Relaxed structures from a DFT study of Br on O's site in In2O3 (Ia-3)

They can include metastable forms and reference structures, such as a clean host or a free molecule. Learned potentials proposed many of the starting structures, and made any amorphous part.

A periodic cell (BrIn64O95, charge +1), relaxed in DD-r2SCAN (23.2% exact exchange):
160
Lattice="-10.079 0 10.079 -10.079 0 -10.079 0 -10.079 -10.079" pbc="T T T"
In -10.4 -10.063 -17.615
O -8.859 -8.924 -16.633
O -11.603 -8.88 -16.203
In -10.051 -7.53 -15.438
In -7.546 -9.758 -15.092
O -13.566 -8.887 -14.022
O -8.954 -8.562 -13.862
O -11.17 -6.594 -13.928
O -6.162 -9.026 -13.532
In -14.783 -10.073 -12.606
In -12.605 -7.56 -12.608
In -10.4 -5.055 -12.603
In -7.557 -7.806 -12.353
O -11.288 -8.974 -11.64
O -8.871 -6.196 -11.633
O -14.024 -8.519 -11.275
O -6.129 -6.616 -11.296
O -11.161 -3.497 -11.268
O -3.92 -8.535 -11.248
O -11.641 -6.225 -11.194
O -8.617 -8.97 -11.059
In -10.128 -7.54 -10.4
In -12.616 -9.736 -10.085
In -2.502 -9.743 -10.053
In -7.567 -5.378 -10.082
In -12.59 -4.697 -10.075
In -15.124 -7.56 -9.737
In -5.018 -7.559 -9.721
In -10.078 -2.513 -9.73
O -16.69 -8.875 -8.962
O -6.588 -8.885 -8.995
O -13.564 -6.223 -8.98
O -3.479 -6.225 -8.97
O -8.518 -3.843 -8.983
O -11.622 -1.188 -8.958
O -11.197 -8.525 -8.891
O -1.089 -8.519 -8.87
O -8.982 -6.591 -8.891
O -14.004 -3.481 -8.881
O -13.935 -8.973 -8.528
O -3.835 -8.969 -8.504
O -16.304 -6.136 -8.504
O -6.233 -6.144 -8.545
O -11.266 -3.934 -8.518
O -8.885 -1.091 -8.503
In -10.436 -10.071 -7.563
In -5.371 -10.06 -7.551
In -7.567 -7.562 -7.571
In -12.577 -7.547 -7.591
In -14.777 -5.03 -7.564
In -9.733 -5.038 -7.557
In -4.706 -5.042 -7.559
In -12.59 -2.519 -7.554
In -7.564 -2.524 -7.552
In -2.511 -7.558 -7.543
In -17.634 -7.528 -7.547
O -16.322 -3.848 -6.667
O -8.903 -8.976 -6.604
O -11.261 -6.139 -6.594
O -1.212 -6.136 -6.597
O -6.234 -3.942 -6.597
O -13.921 -1.099 -6.597
O -16.178 -8.573 -6.232
O -6.155 -8.515 -6.239
O -13.968 -6.612 -6.248
O -3.945 -6.597 -6.232
O -18.668 -6.099 -6.228
O -3.487 -3.845 -6.151
O -8.975 -3.491 -6.233
O -11.18 -1.554 -6.226
O -11.662 -8.883 -6.143
O -8.519 -6.239 -6.147
O -13.584 -3.862 -6.142
O -6.606 -1.204 -6.138
In -10.088 -7.56 -5.379
In -15.107 -2.491 -5.39
In -5.048 -2.529 -5.375
In -17.79 -4.324 -5.219
In -7.569 -9.73 -5.046
In -12.592 -5.379 -5.037
In -2.526 -5.377 -5.044
In -7.558 -4.711 -5.041
In -12.593 -0.33 -5.043
In -14.835 -7.824 -4.809
In -5.045 -7.558 -4.704
In -10.077 -2.532 -4.706
Br -16.867 -6.365 -4.229
O -13.434 -8.974 -3.854
O -8.982 -8.521 -3.852
O -6.592 -6.233 -3.932
O -11.644 -3.852 -3.936
O -1.562 -3.855 -3.931
O -16.232 -3.481 -3.866
O -8.527 -1.207 -3.93
O -11.199 -6.598 -3.841
O -6.145 -3.494 -3.846
O -14.014 -1.554 -3.849
O -3.924 -1.583 -3.842
O -6.234 -8.976 -3.492
O -13.959 -6.205 -3.489
O -3.845 -6.145 -3.487
O -18.995 -3.881 -3.506
O -8.892 -3.945 -3.492
O -11.279 -1.117 -3.494
In -9.73 -10.072 -2.512
In -12.573 -7.55 -2.467
In -7.557 -7.558 -2.525
In -15.379 -4.996 -2.46
In -10.415 -5.038 -2.519
In -5.376 -5.048 -2.518
In -17.634 -2.501 -2.507
In -12.59 -2.507 -2.525
In -7.559 -2.537 -2.524
In -2.514 -2.544 -2.504
In -4.659 -0.054 -2.47
In -9.78 -0.042 -2.51
O -8.888 -6.149 -1.568
O -16.306 -1.103 -1.55
O -11.254 -8.977 -1.53
O -13.896 -3.916 -1.543
O -3.845 -3.947 -1.548
O -6.231 -1.12 -1.545
O -6.147 -6.596 -1.183
O -11.188 -3.481 -1.2
O -19.046 -1.555 -1.179
O -8.972 -1.582 -1.203
O -8.51 -8.89 -1.113
O -11.624 -6.221 -1.086
O -16.654 -3.861 -1.116
O -6.589 -3.854 -1.101
O -13.565 -1.188 -1.111
O -3.462 -1.212 -1.077
In -10.063 -7.568 -0.337
In -15.114 -2.495 -0.33
In -5.031 -2.541 -0.336
In -7.561 -5.38 -0.008
In -12.594 -4.696 0.01
In -7.546 -0.382 0.017
In -17.644 -0.33 0.009
In -10.099 -2.507 0.324
O -8.539 -3.839 1.078
O -11.65 -1.183 1.104
O -8.963 -6.597 1.166
O -14.028 -3.481 1.186
O -16.237 -1.557 1.188
O -6.116 -1.538 1.183
O -11.294 -3.913 1.54
O -8.91 -1.082 1.528
In -7.569 -2.457 2.44
In -9.791 -5.037 2.452
In -12.624 -2.511 2.511
In -15.469 -0.019 2.497
O -13.947 -1.102 3.49
O -9.098 -3.312 3.74
O -11.216 -1.54 3.842
O -6.607 -1.179 3.925
In -12.578 -0.389 5.032
In -10.141 -2.469 5.401
O -8.522 -1.187 6.143
O -11.272 -1.105 6.626

A periodic cell (BrIn64O95, charge +3), relaxed in r2SCAN:
160
Lattice="-10.1569 0 10.1569 -10.1569 0 -10.1569 0 -10.1569 -10.1569" pbc="T T T"
In -10.509 -10.156 -17.771
O -8.974 -9.042 -16.761
O -11.744 -8.972 -16.347
In -10.163 -7.628 -15.563
In -7.603 -9.816 -15.228
O -13.652 -8.969 -14.119
O -11.252 -6.654 -14.023
O -9.045 -8.602 -13.95
O -6.297 -9.017 -13.621
In -7.616 -7.498 -12.794
In -14.89 -10.152 -12.699
In -12.675 -7.627 -12.709
In -10.504 -5.06 -12.695
O -11.227 -9.016 -11.694
O -8.962 -6.209 -11.698
O -14.074 -8.581 -11.362
O -3.926 -8.569 -11.392
O -6.177 -6.571 -11.393
O -11.28 -3.499 -11.354
O -11.745 -6.256 -11.286
O -8.477 -8.853 -11.097
In -10.241 -7.496 -10.425
In -12.69 -9.809 -10.151
In -2.549 -9.817 -10.175
In -7.61 -5.365 -10.153
In -12.692 -4.736 -10.151
In -4.825 -7.349 -9.967
Br -7.159 -8.876 -9.837
In -15.233 -7.617 -9.82
In -10.161 -2.513 -9.825
O -16.807 -8.942 -9.031
O -1.201 -8.583 -8.953
O -13.664 -6.281 -9.048
O -3.407 -6.21 -8.979
O -8.593 -3.861 -9.036
O -14.1 -3.524 -8.954
O -11.756 -1.186 -9.038
O -11.272 -8.578 -8.947
O -9.014 -6.603 -8.916
O -4.111 -8.985 -8.67
O -14.038 -9.043 -8.595
O -6.222 -6.275 -8.609
O -16.444 -6.187 -8.593
O -11.35 -3.95 -8.603
O -8.973 -1.09 -8.594
In -15.579 -10.149 -7.617
In -10.499 -10.149 -7.608
In -17.774 -7.616 -7.606
In -12.715 -7.621 -7.61
In -2.555 -7.631 -7.573
In -14.895 -5.093 -7.621
In -4.722 -5.054 -7.593
In -9.846 -5.025 -7.595
In -12.671 -2.561 -7.612
In -7.623 -2.512 -7.624
In -7.641 -7.429 -7.439
O -8.939 -9.005 -6.682
O -11.365 -6.193 -6.656
O -6.29 -3.977 -6.675
O -1.21 -6.211 -6.624
O -16.427 -3.988 -6.609
O -13.985 -1.144 -6.617
O -6.204 -8.605 -6.397
O -16.357 -8.594 -6.257
O -14.124 -6.65 -6.281
O -3.984 -6.662 -6.278
O -9.029 -3.488 -6.283
O -11.265 -1.574 -6.28
O -11.727 -8.965 -6.197
O -18.752 -6.295 -6.173
O -13.662 -3.89 -6.2
O -3.509 -3.884 -6.18
O -6.644 -1.206 -6.179
O -8.66 -6.221 -6.111
In -10.199 -7.631 -5.41
In -15.206 -2.585 -5.385
In -5.069 -2.534 -5.436
In -7.644 -9.822 -5.084
In -12.699 -5.426 -5.082
In -2.536 -5.425 -5.067
In -17.798 -4.74 -5.059
In -7.6 -4.721 -5.083
In -12.683 -0.358 -5.061
In -10.179 -2.57 -4.757
In -15.216 -7.621 -4.742
In -5.068 -7.63 -4.738
O -13.674 -8.966 -3.972
O -6.643 -6.297 -3.993
O -16.773 -6.25 -4.004
O -11.732 -3.889 -3.957
O -1.569 -3.884 -3.964
O -8.6 -1.204 -3.979
O -9.046 -8.593 -3.896
O -11.27 -6.643 -3.883
O -6.153 -3.556 -3.907
O -16.369 -3.494 -3.871
O -14.123 -1.575 -3.872
O -3.975 -1.571 -3.878
O -6.269 -9.043 -3.571
O -14.033 -6.191 -3.511
O -3.868 -6.213 -3.517
O -19.111 -3.965 -3.483
O -8.965 -3.984 -3.539
O -11.377 -1.142 -3.519
In -7.596 -2.601 -2.672
In -12.664 -7.626 -2.578
In -7.627 -7.615 -2.553
In -15.556 -5.021 -2.574
In -2.532 -2.537 -2.558
In -9.862 -0.054 -2.602
In -4.743 0 -2.557
In -9.814 -10.154 -2.537
In -10.504 -5.088 -2.538
In -5.408 -5.113 -2.544
In -12.713 -2.552 -2.54
In -17.776 -2.516 -2.528
O -11.349 -9.043 -1.563
O -8.963 -6.187 -1.566
O -14.041 -3.953 -1.554
O -3.863 -3.99 -1.594
O -6.273 -1.223 -1.625
O -16.428 -1.085 -1.567
O -9.171 -1.649 -1.284
O -6.192 -6.646 -1.211
O -11.285 -3.518 -1.2
O -19.196 -1.551 -1.199
O -8.589 -8.939 -1.121
O -11.747 -6.278 -1.115
O -16.797 -3.848 -1.108
O -6.669 -3.84 -1.096
O -13.646 -1.189 -1.116
O -3.524 -1.183 -1.134
In -4.976 -2.598 -0.374
In -10.175 -7.613 -0.338
In -15.234 -2.508 -0.331
In -7.624 -5.424 -0.001
In -12.679 -4.698 -0.01
In -7.639 -1.216 -0.014
In -17.776 -0.318 0
In -10.266 -2.592 0.39
O -8.566 -3.837 1.101
O -11.728 -1.185 1.135
O -9.062 -6.646 1.209
O -14.119 -3.5 1.203
O -16.357 -1.549 1.203
O -6.083 -1.622 1.288
O -11.37 -3.981 1.608
O -8.972 -1.215 1.625
In -9.828 -5.11 2.553
In -12.707 -2.531 2.564
In -7.634 -2.602 2.672
In -5.336 -0.084 2.652
O -14.037 -1.11 3.511
O -9.077 -3.552 3.91
O -11.261 -1.566 3.881
O -6.624 -1.21 3.997
In -12.697 -0.348 5.078
In -10.17 -2.537 5.44
O -8.596 -1.204 6.182
O -11.361 -1.108 6.65

A periodic cell (BrIn64O95, charge +2, net moment 1 μB), relaxed in r2SCAN:
160
Lattice="-10.1569 0 10.1569 -10.1569 0 -10.1569 0 -10.1569 -10.1569" pbc="T T T"
In -10.495 -10.143 -17.791
O -8.964 -9.031 -16.789
O -11.731 -8.875 -16.344
In -10.104 -7.671 -15.511
In -7.593 -9.825 -15.225
O -13.671 -8.97 -14.118
O -11.342 -6.613 -14.144
O -9.029 -8.594 -14.008
O -6.277 -9.032 -13.668
In -4.736 -10.149 -12.709
In -12.685 -7.668 -12.688
In -7.607 -7.612 -12.687
In -10.5 -5.071 -12.696
O -11.346 -9.056 -11.725
O -8.97 -6.193 -11.743
O -3.967 -8.581 -11.371
O -6.212 -6.634 -11.362
O -8.585 -8.951 -11.276
O -14.113 -8.615 -11.35
O -11.731 -6.285 -11.317
O -11.269 -3.512 -11.347
In -10.16 -7.621 -10.501
In -2.524 -9.828 -10.204
In -7.642 -5.412 -10.156
In -12.697 -4.736 -10.169
In -12.697 -9.827 -10.148
In -5.136 -7.636 -9.854
In -15.214 -7.627 -9.814
In -10.159 -2.539 -9.809
O -16.786 -8.975 -9.051
O -13.657 -6.281 -9.052
O -6.677 -8.948 -9.033
O -11.273 -8.614 -8.964
O -9.067 -6.641 -8.965
O -3.572 -6.342 -9.025
O -8.603 -3.877 -9.039
O -14.122 -3.503 -8.967
O -11.721 -1.185 -9.046
O -1.165 -8.569 -8.942
O -3.956 -9.153 -8.675
O -14.028 -9.049 -8.583
O -16.434 -6.188 -8.584
O -6.306 -6.198 -8.591
O -11.369 -3.955 -8.584
O -8.954 -1.101 -8.586
In -2.77 -7.837 -7.627
In -17.73 -7.668 -7.622
In -12.695 -7.623 -7.614
In -7.646 -7.612 -7.618
In -14.877 -5.073 -7.625
In -9.835 -5.076 -7.616
In -4.783 -5.099 -7.6
In -12.697 -2.52 -7.625
In -7.637 -2.546 -7.618
Br -1.368 -5.697 -6.973
O -16.427 -3.958 -6.66
O -8.961 -9.053 -6.64
O -11.366 -6.202 -6.644
O -6.309 -3.968 -6.649
O -14.025 -1.086 -6.637
O -16.34 -8.602 -6.273
O -6.202 -8.582 -6.282
O -14.122 -6.639 -6.281
O -9.068 -3.507 -6.273
O -11.271 -1.518 -6.271
O -11.723 -8.976 -6.197
O -3.971 -6.659 -6.21
O -18.727 -6.29 -6.167
O -8.607 -6.28 -6.195
O -13.651 -3.866 -6.194
O -6.662 -1.195 -6.208
O -3.59 -3.86 -6.147
In -10.167 -7.621 -5.418
In -15.206 -2.54 -5.409
In -5.124 -2.506 -5.414
In -7.634 -9.811 -5.069
In -12.696 -5.416 -5.076
In -7.643 -4.742 -5.08
In -12.69 -0.343 -5.06
In -17.729 -4.712 -5.039
In -2.813 -5.294 -4.8
In -5.127 -7.657 -4.703
In -15.227 -7.61 -4.738
In -10.164 -2.533 -4.734
O -13.665 -8.951 -3.972
O -16.801 -6.276 -3.962
O -6.673 -6.281 -3.955
O -8.587 -1.191 -3.971
O -9.053 -8.593 -3.876
O -11.273 -6.641 -3.876
O -11.732 -3.875 -3.932
O -1.588 -3.853 -3.921
O -16.336 -3.496 -3.868
O -6.203 -3.518 -3.891
O -14.109 -1.574 -3.863
O -3.968 -1.563 -3.882
O -6.291 -9.064 -3.495
O -14.037 -6.184 -3.508
O -19.13 -3.96 -3.533
O -8.965 -3.954 -3.498
O -11.351 -1.116 -3.495
O -3.964 -6.27 -3.386
In -12.699 -7.616 -2.551
In -7.606 -2.529 -2.562
In -7.637 -7.636 -2.538
In -15.578 -5.078 -2.535
In -10.498 -5.082 -2.537
In -5.469 -5.068 -2.519
In -17.777 -2.535 -2.532
In -12.697 -2.537 -2.52
In -2.531 -2.504 -2.513
In -14.897 -0.018 -2.525
In -9.806 -0.004 -2.537
O -11.351 -9.032 -1.574
O -8.967 -6.202 -1.568
O -14.041 -3.97 -1.554
O -3.877 -3.964 -1.593
O -16.432 -1.126 -1.559
O -6.27 -1.115 -1.579
O -6.185 -6.682 -1.207
O -19.202 -1.573 -1.198
O -9.018 -1.551 -1.222
O -8.599 -8.959 -1.095
O -11.73 -6.278 -1.108
O -16.81 -3.883 -1.115
O -6.636 -3.873 -1.137
O -11.276 -3.517 -1.144
O -13.664 -1.217 -1.091
O -3.513 -1.194 -1.122
In -5.068 -2.537 -0.354
In -10.169 -7.618 -0.331
In -15.239 -2.554 -0.328
In -7.558 -5.454 -0.076
In -12.751 -4.793 -0.019
In -17.773 -0.354 -0.003
In -7.596 -0.32 -0.023
In -10.113 -2.473 0.293
O -8.451 -3.777 0.989
O -11.716 -1.238 1.117
O -8.961 -6.655 1.174
O -14.089 -3.553 1.222
O -16.344 -1.591 1.205
O -6.17 -1.538 1.182
O -11.294 -3.952 1.513
O -8.948 -1.096 1.556
In -9.271 -4.973 2.443
In -7.545 -2.443 2.541
In -15.574 -0.011 2.526
In -10.498 -0.006 2.549
In -12.739 -2.515 2.554
In -5.454 -0.007 2.558
O -14.044 -1.105 3.512
O -8.942 -3.441 3.871
O -11.282 -1.607 3.872
O -6.618 -1.183 3.998
In -12.7 -0.342 5.085
In -10.153 -2.531 5.42
O -8.589 -1.204 6.194
O -11.351 -1.107 6.641
In -9.812 -0.002 7.623

A periodic cell (BrIn64O95, charge +1), relaxed in r2SCAN:
160
Lattice="-10.1569 0 10.1569 -10.1569 0 -10.1569 0 -10.1569 -10.1569" pbc="T T T"
In -10.481 -10.141 -17.751
O -8.929 -8.992 -16.763
O -11.693 -8.95 -16.329
In -10.128 -7.588 -15.558
In -7.604 -9.833 -15.208
O -13.67 -8.958 -14.129
O -9.02 -8.627 -13.97
O -11.258 -6.646 -14.037
O -6.206 -9.095 -13.636
In -14.896 -10.151 -12.704
In -12.703 -7.619 -12.706
In -10.481 -5.094 -12.702
In -7.614 -7.868 -12.447
O -11.374 -9.042 -11.731
O -8.941 -6.247 -11.726
O -14.131 -8.584 -11.361
O -6.177 -6.667 -11.381
O -11.249 -3.523 -11.354
O -3.949 -8.6 -11.333
O -11.733 -6.271 -11.283
O -8.685 -9.042 -11.144
In -10.207 -7.597 -10.481
In -12.714 -9.81 -10.163
In -7.626 -5.421 -10.161
In -12.687 -4.732 -10.153
In -2.521 -9.817 -10.131
In -15.241 -7.619 -9.811
In -5.057 -7.617 -9.795
In -10.156 -2.533 -9.804
O -6.64 -8.955 -9.062
O -8.582 -3.874 -9.051
O -16.821 -8.945 -9.029
O -11.285 -8.589 -8.961
O -9.051 -6.643 -8.961
O -13.668 -6.27 -9.048
O -3.505 -6.272 -9.038
O -14.111 -3.507 -8.951
O -11.713 -1.196 -9.025
O -1.099 -8.583 -8.939
O -14.045 -9.04 -8.592
O -3.866 -9.037 -8.568
O -16.429 -6.185 -8.569
O -6.28 -6.193 -8.61
O -11.352 -3.962 -8.582
O -8.955 -1.101 -8.568
In -10.517 -10.149 -7.621
In -5.414 -10.137 -7.609
In -17.77 -7.585 -7.605
In -12.674 -7.606 -7.648
In -7.626 -7.621 -7.63
In -2.53 -7.617 -7.601
In -14.891 -5.07 -7.623
In -9.807 -5.077 -7.615
In -4.742 -5.081 -7.617
In -12.688 -2.539 -7.613
In -7.623 -2.544 -7.611
O -8.974 -9.043 -6.657
O -16.446 -3.876 -6.72
O -11.347 -6.188 -6.645
O -1.22 -6.185 -6.649
O -6.281 -3.972 -6.65
O -14.03 -1.109 -6.649
O -16.306 -8.639 -6.278
O -6.204 -8.579 -6.286
O -14.076 -6.664 -6.294
O -3.974 -6.649 -6.279
O -18.81 -6.143 -6.277
O -9.042 -3.517 -6.28
O -11.268 -1.568 -6.273
O -11.753 -8.953 -6.192
O -8.584 -6.286 -6.196
O -13.688 -3.894 -6.191
O -3.512 -3.876 -6.2
O -6.658 -1.212 -6.188
In -10.166 -7.618 -5.421
In -15.225 -2.51 -5.432
In -5.087 -2.548 -5.417
In -17.928 -4.355 -5.26
In -7.627 -9.805 -5.085
In -12.69 -5.422 -5.075
In -2.546 -5.419 -5.083
In -7.617 -4.747 -5.081
In -12.69 -0.333 -5.082
In -14.95 -7.887 -4.844
In -5.084 -7.617 -4.74
In -10.155 -2.552 -4.742
Br -17.001 -6.414 -4.262
O -6.644 -6.28 -3.961
O -11.735 -3.884 -3.964
O -1.575 -3.887 -3.959
O -8.592 -1.215 -3.959
O -13.534 -9.045 -3.879
O -9.049 -8.585 -3.883
O -11.287 -6.65 -3.872
O -16.359 -3.505 -3.897
O -6.194 -3.521 -3.878
O -14.12 -1.567 -3.88
O -3.953 -1.596 -3.873
O -6.281 -9.044 -3.518
O -14.069 -6.256 -3.514
O -3.876 -6.194 -3.513
O -8.962 -3.974 -3.519
O -19.144 -3.909 -3.532
O -11.365 -1.127 -3.521
In -9.804 -10.149 -2.532
In -12.671 -7.607 -2.484
In -7.615 -7.616 -2.545
In -10.496 -5.077 -2.539
In -5.418 -5.087 -2.538
In -15.499 -5.035 -2.48
In -7.618 -2.558 -2.544
In -2.533 -2.564 -2.524
In -17.77 -2.52 -2.528
In -12.687 -2.526 -2.544
In -4.694 -0.056 -2.489
In -9.854 -0.043 -2.53
O -8.958 -6.198 -1.581
O -3.876 -3.976 -1.561
O -14.005 -3.944 -1.556
O -16.431 -1.112 -1.563
O -6.277 -1.132 -1.558
O -11.34 -9.045 -1.543
O -6.196 -6.648 -1.191
O -11.276 -3.506 -1.208
O -19.192 -1.568 -1.187
O -9.039 -1.596 -1.212
O -8.574 -8.96 -1.123
O -11.713 -6.267 -1.094
O -16.785 -3.892 -1.127
O -6.64 -3.886 -1.112
O -13.668 -1.196 -1.121
O -3.487 -1.221 -1.086
In -10.14 -7.627 -0.34
In -5.07 -2.562 -0.339
In -15.231 -2.515 -0.334
In -7.62 -5.422 -0.009
In -12.691 -4.731 0.011
In -7.603 -0.386 0.017
In -17.781 -0.333 0.01
In -10.177 -2.526 0.326
O -8.604 -3.869 1.087
O -11.741 -1.191 1.114
O -9.03 -6.649 1.174
O -14.135 -3.507 1.194
O -16.364 -1.571 1.195
O -6.164 -1.551 1.191
O -8.98 -1.09 1.54
O -11.38 -3.941 1.553
In -9.867 -5.076 2.47
In -12.722 -2.529 2.53
In -7.627 -2.476 2.458
In -15.589 -0.019 2.517
O -14.056 -1.112 3.516
O -9.171 -3.334 3.767
O -11.305 -1.554 3.873
O -6.66 -1.186 3.953
In -12.677 -0.392 5.071
In -10.219 -2.487 5.443
O -8.588 -1.194 6.192
O -11.359 -1.114 6.679
